Relaxed structures: Cu4BN2Cl

One point defect at a time was put into Cu4BN2Cl: B vacancy; N vacancy; Cl-on-N antisite. The perfect cell has 32 atoms. Its lattice was held, and the atoms relaxed.

A neutral B vacancy in Cu4BN2Cl (P4/mmm), 32-atom cell, spin-polarized, relaxed in PBEsol (VASP):
{"group": "I4/mmm", "cell": {"a": 7.851, "c": 12.28}, "sites": [["B", "2a", 0, 0, 0], ["B", "4c", 0, 0.5, 0], ["Cl", "8h", 0.2196, 0.2196, 0.5], ["Cu", "16n", 0, 0.242, 0.3465], ["Cu", "16n", 0, 0.2495, 0.1457], ["N", "4e", 0, 0, 0.1104], ["N", "4e", 0, 0, 0.3271], ["N", "8g", 0, 0.5, 0.113]]}

A neutral N vacancy in Cu4BN2Cl (P4/mmm), 32-atom cell, relaxed in PBEsol (VASP):
{"group": "I4mm", "cell": {"a": 7.851, "c": 12.28}, "sites": [["B", "2a", 0, 0, 0.4795], ["B", "2a", 0, 0, 0.9969], ["B", "4b", 0, 0.5, 0.0009], ["Cl", "8c", 0.2491, 0.2491, 0.9928], ["Cu", "8d", 0, 0.2226, 0.3703], ["Cu", "8d", 0, 0.2451, 0.6426], ["Cu", "8d", 0, 0.2493, 0.16], ["Cu", "8d", 0, 0.2536, 0.8445], ["N", "2a", 0, 0, 0.1116], ["N", "2a", 0, 0, 0.5941], ["N", "2a", 0, 0, 0.8831], ["N", "4b", 0, 0.5, 0.1145], ["N", "4b", 0, 0.5, 0.3882]]}

A neutral Cl-on-N antisite in Cu4BN2Cl (P4/mmm), 32-atom cell, relaxed in PBEsol (VASP) (doubtful: the result may have an error that comes from the set-up or the analysis):
{"group": "I4mm", "cell": {"a": 7.851, "c": 12.28}, "sites": [["B", "2a", 0, 0, 0.5275], ["B", "2a", 0, 0, 0.9979], ["B", "4b", 0, 0.5, 0.0067], ["Cl", "2a", 0, 0, 0.3795], ["Cl", "8c", 0.2323, 0.2323, 0.5019], ["Cu", "8d", 0, 0.2486, 0.1283], ["Cu", "8d", 0, 0.2488, 0.8653], ["Cu", "8d", 0, 0.2563, 0.6695], ["Cu", "8d", 0, 0.2933, 0.3142], ["N", "2a", 0, 0, 0.1102], ["N", "2a", 0, 0, 0.6382], ["N", "2a", 0, 0, 0.8866], ["N", "4b", 0, 0.5, 0.119], ["N", "4b", 0, 0.5, 0.3959]]}
